Relaxed structures: Ti5In3

In Ti5In3, one In atom in 12 was replaced by Al, Cd or Pb. All runs used one cell of 32 atoms, in which the atoms and the lattice relaxed.

Al substituting for In in Ti5In3 (P63/mcm), 1 in 12, relaxed in r2SCAN:
{"group": "Amm2", "cell": {"a": 10.856, "b": 13.941, "c": 8.014}, "sites": [["Al", "2b", 0.5, 0, 0.6008], ["In", "2a", 0, 0, 0.6065], ["In", "4c", 0.2497, 0, 0.3971], ["In", "4d", 0, 0.1982, 0.2003], ["In", "4e", 0.5, 0.1965, 0.1911], ["In", "8f", 0.2523, 0.1992, 0.8032], ["Ti", "2a", 0, 0, 0.2308], ["Ti", "2b", 0.5, 0, 0.2399], ["Ti", "4c", 0.2586, 0, 0.7715], ["Ti", "4d", 0, 0.1144, 0.8889], ["Ti", "4e", 0.5, 0.1087, 0.8728], ["Ti", "8f", 0.1254, 0.1669, 0.5019], ["Ti", "8f", 0.2489, 0.1135, 0.1138], ["Ti", "8f", 0.3781, 0.1618, 0.5008]]}

Al substituting for In in Ti5In3 (P63/mcm), 1 in 12, relaxed in PBEsol:
{"group": "Amm2", "cell": {"a": 10.707, "b": 13.851, "c": 7.963}, "sites": [["Al", "2b", 0.5, 0, 0.6005], ["In", "2a", 0, 0, 0.6063], ["In", "4c", 0.2501, 0, 0.3974], ["In", "4d", 0, 0.1984, 0.2003], ["In", "4e", 0.5, 0.1966, 0.1914], ["In", "8f", 0.2523, 0.1993, 0.803], ["Ti", "2a", 0, 0, 0.2306], ["Ti", "2b", 0.5, 0, 0.2382], ["Ti", "4c", 0.2579, 0, 0.7725], ["Ti", "4d", 0, 0.114, 0.8893], ["Ti", "4e", 0.5, 0.1083, 0.8739], ["Ti", "8f", 0.1256, 0.1668, 0.5018], ["Ti", "8f", 0.2489, 0.113, 0.1134], ["Ti", "8f", 0.3783, 0.1623, 0.5005]]}

Cd substituting for In in Ti5In3 (P63/mcm), 1 in 12, relaxed in r2SCAN:
{"group": "Amm2", "cell": {"a": 10.866, "b": 13.962, "c": 8.054}, "sites": [["Cd", "2b", 0.5, 0, 0.6014], ["In", "2a", 0, 0, 0.6044], ["In", "4c", 0.2517, 0, 0.3966], ["In", "4d", 0, 0.1983, 0.1985], ["In", "4e", 0.5, 0.1981, 0.198], ["In", "8f", 0.2503, 0.1984, 0.8028], ["Ti", "2a", 0, 0, 0.2278], ["Ti", "2b", 0.5, 0, 0.2186], ["Ti", "4c", 0.2504, 0, 0.7727], ["Ti", "4d", 0, 0.1135, 0.887], ["Ti", "4e", 0.5, 0.1126, 0.8848], ["Ti", "8f", 0.1258, 0.1662, 0.5005], ["Ti", "8f", 0.2493, 0.1129, 0.1136], ["Ti", "8f", 0.3757, 0.1656, 0.5011]]}

Cd substituting for In in Ti5In3 (P63/mcm), 1 in 12, relaxed in PBEsol:
{"group": "Amm2", "cell": {"a": 10.685, "b": 13.887, "c": 8.006}, "sites": [["Cd", "2b", 0.5, 0, 0.6007], ["In", "2a", 0, 0, 0.6051], ["In", "4c", 0.2537, 0, 0.3967], ["In", "4d", 0, 0.1986, 0.1986], ["In", "4e", 0.5, 0.1977, 0.1984], ["In", "8f", 0.25, 0.1984, 0.803], ["Ti", "2a", 0, 0, 0.2299], ["Ti", "2b", 0.5, 0, 0.2123], ["Ti", "4c", 0.2515, 0, 0.7729], ["Ti", "4d", 0, 0.1128, 0.888], ["Ti", "4e", 0.5, 0.1136, 0.8849], ["Ti", "8f", 0.1263, 0.1658, 0.5004], ["Ti", "8f", 0.2496, 0.1125, 0.1131], ["Ti", "8f", 0.3763, 0.1662, 0.5018]]}

Pb substituting for In in Ti5In3 (P63/mcm), 1 in 12, relaxed in r2SCAN:
{"group": "Amm2", "cell": {"a": 10.897, "b": 13.946, "c": 8.078}, "sites": [["In", "2b", 0.5, 0, 0.6026], ["In", "4c", 0.2526, 0, 0.3933], ["In", "4d", 0, 0.1986, 0.2008], ["In", "4e", 0.5, 0.1976, 0.1975], ["In", "8f", 0.2502, 0.1978, 0.8016], ["Pb", "2a", 0, 0, 0.61], ["Ti", "2a", 0, 0, 0.2267], ["Ti", "2b", 0.5, 0, 0.2252], ["Ti", "4c", 0.2534, 0, 0.7698], ["Ti", "4d", 0, 0.117, 0.8918], ["Ti", "4e", 0.5, 0.1141, 0.8845], ["Ti", "8f", 0.1257, 0.1674, 0.5003], ["Ti", "8f", 0.2486, 0.1144, 0.1131], ["Ti", "8f", 0.3749, 0.1671, 0.5]]}

Pb substituting for In in Ti5In3 (P63/mcm), 1 in 12, relaxed in PBEsol:
{"group": "Amm2", "cell": {"a": 10.769, "b": 13.841, "c": 8.022}, "sites": [["In", "2b", 0.5, 0, 0.6024], ["In", "4c", 0.2528, 0, 0.3936], ["In", "4d", 0, 0.1987, 0.2008], ["In", "4e", 0.5, 0.1976, 0.1977], ["In", "8f", 0.2503, 0.1979, 0.8013], ["Pb", "2a", 0, 0, 0.6095], ["Ti", "2a", 0, 0, 0.229], ["Ti", "2b", 0.5, 0, 0.2243], ["Ti", "4c", 0.253, 0, 0.7704], ["Ti", "4d", 0, 0.1164, 0.892], ["Ti", "4e", 0.5, 0.1139, 0.8848], ["Ti", "8f", 0.1261, 0.1675, 0.5], ["Ti", "8f", 0.2488, 0.1143, 0.1128], ["Ti", "8f", 0.3753, 0.1673, 0.4999]]}
